Relaxed surfaces of RuAlGa2 (P42/mnm)

Miller indices refer to the conventional cell with roughly a = 6.5 Å, c = 6.7 Å. A slab's termination, or an adsorbate's site, needn't be the most stable one. Unless it was free, the lattice is the bulk crystal's, which may come from another functional.

A (111) slab (12 Al, 24 Ga and 12 Ru atoms), relaxed in r2SCAN with the first 16 atoms held:
48
Lattice="9.1277 0 0 4.5639 8.1026 0 0 0 25.0272" pbc="T T F"
Ga 7.7 4.258 10.981
Ga 10.555 4.258 10.981
Ru 9.128 2.148 11.289
Ga 4.564 7.829 11.687
Al 2.282 1.676 11.982
Al 6.846 1.676 11.982
Ru 6.007 5.727 11.982
Ru 12.248 5.727 11.982
Ga 4.564 3.626 12.278
Ru 4.564 1.204 12.675
Ga 7.7 7.196 12.984
Ga 10.555 7.196 12.984
Ga 9.128 2.664 13.69
Al 6.846 4.442 13.868
Al 11.41 4.442 13.868
Ga 4.564 6.22 14.046
Ru 4.564 4.872 7.543
Ga 6.077 6.807 7.498
Ga 12.179 6.807 7.498
Ga 4.564 2.399 7.846
Al 6.868 4.105 8.05
Al 11.388 4.105 8.05
Ga 9.128 6.127 8.131
Ru 3.217 0.197 8.332
Ru 5.911 0.197 8.332
Ru 9.128 3.792 8.935
Ga 1.442 1.675 9.182
Ga 7.686 1.675 9.182
Ga 4.564 5.247 9.905
Al 6.936 7.047 10.177
Al 11.32 7.047 10.177
Ga 4.564 0.808 10.312
Ga 3.116 1.691 14.733
Ga 6.012 1.691 14.733
Ru 9.128 7.695 15.07
Ga 9.128 5.289 15.637
Ru 7.692 3.175 15.742
Ru 10.563 3.175 15.742
Ga 9.128 0.94 15.954
Al 6.893 7.366 16.056
Al 11.363 7.366 16.056
Ru 4.564 6.613 16.4
Ga 3.076 4.721 16.586
Ga 6.051 4.721 16.586
Ga 4.564 0.656 17.348
Al 2.296 1.772 17.565
Al 6.831 1.772 17.565
Ga 9.128 2.925 17.941

A (111) slab (24 Al, 48 Ga and 24 Ru atoms), relaxed in r2SCAN:
96
Lattice="9.1277 0 0 0 16.2053 0 0 0 25.7331" pbc="T T F"
Al 2.211 1.598 7.513
Al 6.917 1.598 7.513
Ga 0 2.747 7.462
Ga 4.564 9.726 7.888
Ga 3.167 6.909 8.337
Ga 5.961 6.909 8.337
Ga 1.531 14.806 8.276
Ga 7.596 14.806 8.276
Ru 4.564 4.869 8.423
Ru 0 12.926 8.424
Ga 4.564 2.339 8.622
Ga 0 10.439 8.712
Al 2.253 4.217 8.82
Al 6.875 4.217 8.82
Al 2.289 12.113 8.849
Al 6.838 12.113 8.849
Ga 0 6.166 9.098
Ga 4.564 14.159 9.115
Ru 3.196 0.128 9.159
Ru 5.932 0.128 9.159
Ru 1.364 8.285 9.209
Ru 7.763 8.285 9.209
Ru 0 3.75 9.734
Ru 4.564 11.717 9.655
Ga 1.457 1.622 10.136
Ga 7.671 1.622 10.136
Ga 3.059 9.713 10.183
Ga 6.069 9.713 10.183
Ga 4.564 5.24 10.785
Ga 0 13.299 10.786
Al 2.182 6.995 11.029
Al 6.945 6.995 11.029
Al 2.369 15.046 11.011
Al 6.759 15.046 11.011
Ga 4.564 0.745 11.203
Ga 0 8.893 11.194
Ga 3.137 12.351 11.728
Ga 5.99 12.351 11.728
Ga 1.438 4.272 11.762
Ga 7.69 4.272 11.762
Ru 0 2.126 12.15
Ru 4.564 10.254 12.166
Ga 4.564 7.828 12.545
Ga 0 15.897 12.544
Al 2.282 1.676 12.867
Al 6.846 1.676 12.867
Ru 3.099 5.743 12.872
Ru 6.029 5.743 12.872
Al 2.282 9.779 12.867
Al 6.846 9.779 12.867
Ru 1.465 13.814 12.861
Ru 7.663 13.814 12.861
Ga 4.564 3.661 13.189
Ga 0 11.73 13.188
Ru 4.564 1.226 13.583
Ru 0 9.304 13.567
Ga 1.427 7.206 14.005
Ga 7.701 7.206 14.005
Ga 3.126 15.285 13.971
Ga 6.002 15.285 13.971
Ga 0 2.607 14.53
Ga 4.564 10.664 14.539
Al 2.195 4.512 14.722
Al 6.933 4.512 14.722
Al 2.381 12.562 14.704
Al 6.746 12.562 14.704
Ga 4.564 6.258 14.947
Ga 0 14.318 14.948
Ga 1.505 9.844 15.55
Ga 7.622 9.844 15.55
Ga 3.107 1.73 15.597
Ga 6.021 1.73 15.597
Ru 4.564 15.808 15.999
Ru 0 7.84 16.078
Ru 3.2 11.272 16.525
Ru 5.928 11.272 16.525
Ru 1.368 3.224 16.574
Ru 7.76 3.224 16.574
Ga 0 5.399 16.618
Ga 4.564 13.391 16.635
Al 2.275 7.444 16.885
Al 6.853 7.444 16.885
Al 2.311 15.341 16.913
Al 6.817 15.341 16.913
Ga 4.564 9.119 17.021
Ga 0 1.013 17.111
Ru 4.564 6.632 17.309
Ru 0 14.689 17.31
Ga 1.397 12.649 17.396
Ga 7.731 12.649 17.396
Ga 3.033 4.751 17.457
Ga 6.095 4.751 17.457
Ga 0 9.831 17.845
Al 2.353 1.754 18.22
Al 6.774 1.754 18.22
Ga 4.564 0.605 18.271

A (100) slab (16 Al, 32 Ga and 16 Ru atoms), relaxed in r2SCAN:
64
Lattice="6.4543 0 0 0 13.3901 0 0 0 27.3286" pbc="T T F"
Al 3.245 1.814 7.689
Al 3.244 4.682 7.688
Ga 0.594 1.564 8.188
Ga 0.595 4.933 8.187
Ga 0.932 8.247 8.18
Ga 0.932 11.64 8.18
Ru 5.266 3.249 8.298
Ru 5.679 9.944 8.319
Ga 4.125 8.145 9.063
Ga 4.125 11.742 9.062
Ru 2.188 0.058 9.309
Ru 2.188 6.439 9.309
Ga 4.447 1.474 9.775
Ga 4.446 5.024 9.774
Al 0.101 3.25 10.413
Al 6.453 6.872 10.447
Al 6.453 13.015 10.447
Al 0 9.944 10.453
Ga 2.166 1.462 11.412
Ga 2.167 5.036 11.413
Ga 2.308 8.188 11.36
Ga 2.309 11.699 11.36
Ru 4.244 6.627 11.497
Ru 4.244 13.26 11.497
Ru 1.068 9.944 12.607
Ga 5.435 1.67 12.684
Ru 0.992 3.249 12.657
Ga 5.435 4.828 12.685
Ga 5.449 8.394 12.658
Ga 5.449 11.493 12.658
Al 3.199 3.249 13.676
Al 3.227 6.597 13.664
Al 3.256 9.944 13.653
Al 3.227 13.292 13.664
Ga 1.019 8.365 14.644
Ga 1.02 11.523 14.644
Ga 1.005 1.699 14.67
Ru 5.386 3.249 14.721
Ga 1.005 4.798 14.67
Ru 5.462 9.944 14.671
Ru 2.211 6.565 15.831
Ru 2.211 13.322 15.831
Ga 4.288 8.157 15.916
Ga 4.287 11.731 15.916
Ga 4.146 1.493 15.968
Ga 4.146 5.004 15.968
Al 0.002 0.177 16.881
Al 0 3.249 16.876
Al 0.002 6.32 16.881
Al 6.353 9.945 16.916
Ga 2.008 8.169 17.554
Ga 2.008 11.719 17.555
Ru 4.266 6.753 18.02
Ru 4.266 13.134 18.02
Ga 2.33 1.45 18.265
Ga 2.33 5.047 18.266
Ru 0.775 3.249 19.01
Ru 1.188 9.944 19.03
Ga 5.522 1.552 19.149
Ga 5.522 4.945 19.149
Ga 5.86 8.259 19.141
Ga 5.86 11.628 19.142
Al 3.21 8.509 19.64
Al 3.21 11.377 19.64

A (112) slab (32 Al, 64 Ga and 32 Ru atoms), relaxed in r2SCAN:
128
Lattice="9.1277 0 0 0 22.6397 0 0 0 25.2171" pbc="T T F"
Ru 3.252 21.048 7.428
Ru 5.875 21.048 7.428
Ga 4.564 0.542 7.681
Ga 0 17.943 7.9
Ru 4.564 2.927 8.124
Ga 0 7.143 8.066
Ru 4.564 14.12 8.131
Ga 4.564 11.747 8.222
Al 2.185 13.289 8.205
Al 6.943 13.289 8.205
Al 2.234 2.107 8.318
Al 6.894 2.107 8.318
Ga 3.083 4.814 8.522
Ga 6.045 4.814 8.522
Al 2.277 19.151 8.511
Al 6.851 19.151 8.511
Ga 3.085 15.979 8.621
Ga 6.043 15.979 8.621
Ga 1.394 10.488 8.702
Ga 7.734 10.488 8.702
Ga 1.442 22.028 8.68
Ga 7.686 22.028 8.68
Al 2.468 8.024 8.812
Al 6.659 8.024 8.812
Ru 0 12.626 9.039
Ru 0 1.447 9.06
Ga 0 3.954 9.163
Ga 4.564 9.52 9.155
Ga 0 15.128 9.232
Ga 4.564 20.76 9.42
Ru 1.473 6.005 9.845
Ru 7.655 6.005 9.845
Ru 1.466 17.242 9.86
Ru 7.662 17.242 9.86
Ga 0 19.337 10.442
Ga 4.564 2.509 10.477
Ga 4.564 13.845 10.526
Ga 0 8.044 10.647
Ru 0 21.741 10.816
Ru 0 10.458 10.922
Ga 1.449 1.277 11.086
Ga 7.679 1.277 11.086
Ga 1.467 12.569 11.087
Ga 7.661 12.569 11.087
Al 2.322 9.813 11.243
Al 6.806 9.813 11.243
Al 2.214 4.134 11.3
Al 6.914 4.134 11.3
Al 2.198 15.39 11.317
Al 6.93 15.39 11.317
Ga 3.135 18.337 11.294
Ga 5.992 18.337 11.294
Al 2.29 21.15 11.343
Al 6.838 21.15 11.343
Ga 3.144 6.971 11.368
Ga 5.983 6.971 11.368
Ru 4.564 9.077 11.758
Ru 4.564 20.411 11.801
Ga 0 5.643 11.906
Ga 0 16.989 11.97
Ga 4.564 0.199 12.2
Ga 4.564 11.499 12.172
Ru 3.116 2.272 12.594
Ru 6.012 2.272 12.594
Ru 3.116 13.567 12.623
Ru 6.012 13.567 12.623
Ga 4.564 4.34 13.045
Ga 4.564 15.64 13.017
Ga 0 21.49 13.247
Ga 0 10.196 13.311
Ru 4.564 18.067 13.416
Ru 4.564 6.762 13.459
Ga 3.144 8.868 13.85
Ga 5.983 8.868 13.85
Al 2.198 0.449 13.9
Al 6.93 0.449 13.9
Al 2.214 11.705 13.918
Al 6.914 11.705 13.918
Al 2.29 17.328 13.874
Al 6.838 17.328 13.874
Ga 3.135 20.141 13.923
Ga 5.992 20.141 13.923
Al 2.322 6.026 13.974
Al 6.806 6.026 13.974
Ga 1.467 3.27 14.13
Ga 7.661 3.27 14.13
Ga 1.449 14.561 14.131
Ga 7.679 14.561 14.131
Ru 0 5.381 14.295
Ru 0 16.737 14.401
Ga 0 7.795 14.57
Ga 4.564 1.994 14.691
Ga 4.564 13.33 14.74
Ga 0 19.141 14.775
Ru 1.473 9.834 15.372
Ru 7.655 9.834 15.372
Ru 1.466 21.236 15.357
Ru 7.662 21.236 15.357
Ga 4.564 17.719 15.797
Ga 0 0.711 15.985
Ga 4.564 6.319 16.062
Ga 0 11.885 16.054
Ru 0 3.213 16.178
Ru 0 14.392 16.157
Al 2.468 7.815 16.405
Al 6.659 7.815 16.405
Ga 1.394 5.351 16.516
Ga 7.734 5.351 16.516
Ga 1.442 16.45 16.537
Ga 7.686 16.45 16.537
Ga 3.085 22.5 16.596
Ga 6.043 22.5 16.596
Ga 3.083 11.025 16.695
Ga 6.045 11.025 16.695
Al 2.277 19.328 16.706
Al 6.851 19.328 16.706
Al 2.234 13.732 16.899
Al 6.894 13.732 16.899
Al 2.185 2.55 17.012
Al 6.943 2.55 17.012
Ga 4.564 4.092 16.995
Ru 4.564 1.719 17.086
Ru 4.564 12.911 17.093
Ga 0 8.696 17.151
Ga 0 20.536 17.317
Ga 4.564 15.297 17.536
Ru 3.252 17.431 17.789
Ru 5.875 17.431 17.789

A (110) slab (12 Al, 24 Ga and 12 Ru atoms), relaxed in r2SCAN with the first 16 atoms held:
48
Lattice="6.695 0 0 0 9.1277 0 0 0 26.684" pbc="T T F"
Ru 3.348 1.443 11.774
Ga 1.57 3.136 11.774
Ga 5.125 3.136 11.774
Ga 1.57 5.991 11.774
Ga 5.125 5.991 11.774
Ru 3.348 7.685 11.774
Ga 1.778 0 13.201
Ga 4.917 0 13.201
Ru 0 4.564 13.217
Al 0 2.282 14.056
Al 3.348 2.282 14.056
Al 0 6.846 14.056
Al 3.348 6.846 14.056
Ru 0 0 14.895
Ga 1.778 4.564 14.91
Ga 4.917 4.564 14.91
Ga 1.747 1.441 7.33
Ga 4.948 1.441 7.33
Ga 1.747 7.687 7.33
Ga 4.948 7.687 7.33
Ru 3.348 3.252 7.37
Ru 3.348 5.876 7.37
Ru 0 0 8.413
Ga 1.574 4.564 8.489
Ga 5.121 4.564 8.489
Al 0 2.201 9.578
Al 3.348 2.421 9.573
Al 3.348 6.707 9.573
Al 0 6.926 9.578
Ga 1.821 0 10.246
Ga 4.874 0 10.246
Ru 0 4.564 10.315
Ga 1.555 1.458 16.327
Ga 5.14 1.458 16.327
Ru 3.348 3.113 16.302
Ru 3.348 6.015 16.302
Ga 1.555 7.669 16.327
Ga 5.14 7.669 16.327
Ru 0 0 17.81
Ga 1.743 4.564 17.78
Ga 4.952 4.564 17.78
Al 3.348 2.424 18.669
Al 3.348 6.704 18.669
Al 0 2.242 18.885
Al 0 6.886 18.885
Ga 2.094 0 18.987
Ga 4.601 0 18.987
Ru 0 4.564 19.395

A (110) slab (24 Al, 48 Ga and 24 Ru atoms), relaxed in r2SCAN:
96
Lattice="9.1277 0 0 0 13.3901 0 0 0 28.1116" pbc="T T F"
Ru 3.238 10.043 7.418
Ru 5.89 10.043 7.418
Ga 1.454 8.407 7.464
Ga 7.673 8.407 7.464
Ga 1.454 11.678 7.464
Ga 7.673 11.678 7.464
Ga 4.564 8.262 8.535
Ga 4.564 11.823 8.535
Ru 0 6.825 8.61
Ru 0 13.26 8.61
Ga 4.564 2.121 9.112
Ga 4.564 4.574 9.112
Al 2.282 0.381 9.311
Al 6.846 0.381 9.311
Al 2.282 6.314 9.311
Al 6.846 6.314 9.311
Al 2.161 3.348 9.474
Al 6.967 3.348 9.474
Al 2.477 10.043 9.62
Al 6.651 10.043 9.62
Ru 4.564 0.074 10.313
Ga 0 1.733 10.292
Ga 0 4.962 10.292
Ru 4.564 6.621 10.313
Ga 0 8.484 10.322
Ga 0 11.601 10.322
Ga 3.117 8.192 11.716
Ga 6.011 8.192 11.716
Ga 3.117 11.893 11.716
Ga 6.011 11.893 11.716
Ga 3.112 1.603 11.827
Ga 6.016 1.603 11.827
Ru 1.41 3.348 11.819
Ru 7.717 3.348 11.819
Ga 3.112 5.092 11.827
Ga 6.016 5.092 11.827
Ru 1.465 10.043 11.768
Ru 7.662 10.043 11.768
Ru 4.564 0.04 13.2
Ga 0 1.73 13.198
Ga 0 4.965 13.198
Ru 4.564 6.655 13.2
Ga 0 8.48 13.184
Ga 0 11.605 13.184
Al 2.324 10.043 14.028
Al 6.804 10.043 14.028
Al 2.282 0 14.056
Al 6.846 0 14.056
Al 2.24 3.348 14.084
Al 6.888 3.348 14.084
Al 2.282 6.695 14.056
Al 6.846 6.695 14.056
Ga 4.564 1.785 14.927
Ga 4.564 4.91 14.927
Ru 0 6.735 14.912
Ga 4.564 8.425 14.913
Ga 4.564 11.66 14.913
Ru 0 13.35 14.912
Ru 3.099 3.348 16.343
Ru 6.029 3.348 16.343
Ga 1.452 8.298 16.285
Ga 7.676 8.298 16.285
Ru 3.154 10.043 16.293
Ru 5.974 10.043 16.293
Ga 1.452 11.787 16.285
Ga 7.676 11.787 16.285
Ga 1.447 1.497 16.396
Ga 7.681 1.497 16.396
Ga 1.447 5.198 16.396
Ga 7.681 5.198 16.396
Ga 4.564 1.789 17.789
Ga 4.564 4.906 17.789
Ru 0 6.769 17.798
Ga 4.564 8.428 17.82
Ga 4.564 11.657 17.82
Ru 0 13.316 17.798
Al 2.087 3.348 18.492
Al 7.041 3.348 18.492
Al 2.403 10.043 18.638
Al 6.725 10.043 18.638
Al 2.282 7.076 18.801
Al 6.846 7.076 18.801
Al 2.282 13.009 18.801
Al 6.846 13.009 18.801
Ga 0 8.816 19
Ga 0 11.269 19
Ru 4.564 0.13 19.501
Ru 4.564 6.565 19.501
Ga 0 1.567 19.576
Ga 0 5.128 19.576
Ga 3.109 1.712 20.648
Ga 6.018 1.712 20.648
Ga 3.109 4.983 20.648
Ga 6.018 4.983 20.648
Ru 1.326 3.348 20.694
Ru 7.802 3.348 20.694
